Relaxed point defects in ZrTa2C2 (Immm)

Each is one defect in a periodic cell, named by the atoms that it adds and removes. Nearby atoms may have rearranged, and its site needn't be the most stable one. Unless it was free, the lattice is the bulk crystal's, which may come from another functional.

O in place of one C atom (C19OTa20Zr10), relaxed in r2SCAN:
50
Lattice="-3.2359 8.6782 0 -4.8538 -6.5086 -4.9683 -8.0897 -2.1695 4.9683" pbc="T T T"
C -6.467 -6.502 -3.306
C -6.474 -2.158 -3.28
O -6.473 2.171 -3.322
Ta -6.461 -4.326 -3.128
Ta -9.709 0.004 -3.144
Ta -6.473 -0.045 -3.131
Ta -6.471 4.381 -3.123
Ta -8.073 -6.506 -1.84
Ta -11.324 -2.167 -1.826
Ta -8.091 -2.167 -1.826
Ta -4.853 -2.166 -1.82
Ta -8.102 2.172 -1.802
Ta -4.841 2.166 -1.802
C -11.325 -4.34 -1.678
C -8.088 -4.34 -1.679
C -4.851 -4.342 -1.675
C -11.322 0.002 -1.688
C -8.086 0.005 -1.69
C -4.859 0.003 -1.687
C -4.856 4.336 -1.681
Zr -12.944 -4.354 -0.007
Zr -9.7 -4.346 0
Zr -12.917 0.006 -0.029
Zr -9.699 0.016 -0.008
Zr -6.472 0.027 0
Zr -3.244 0.029 -0.004
Zr -9.701 4.32 0.004
Zr -6.473 4.313 0.004
Zr -3.249 4.306 -0.005
C -11.324 -4.35 1.689
C -11.33 -0.005 1.66
C -8.089 -0.002 1.684
C -4.854 0.001 1.686
C -11.325 4.337 1.689
C -8.09 4.339 1.693
C -4.856 4.341 1.689
Ta -11.324 -2.179 1.829
Ta -8.082 -2.172 1.823
Ta -11.333 2.166 1.836
Ta -8.091 2.167 1.834
Ta -4.857 2.171 1.836
Ta -8.095 6.51 1.823
Ta -9.708 -4.339 3.147
Ta -9.724 -0.002 3.127
Ta -6.472 -0.002 3.139
Ta -9.71 4.339 3.149
C -9.709 -2.169 3.284
C -6.47 -2.169 3.297
C -9.711 2.167 3.288
Zr -8.116 -2.15 4.941
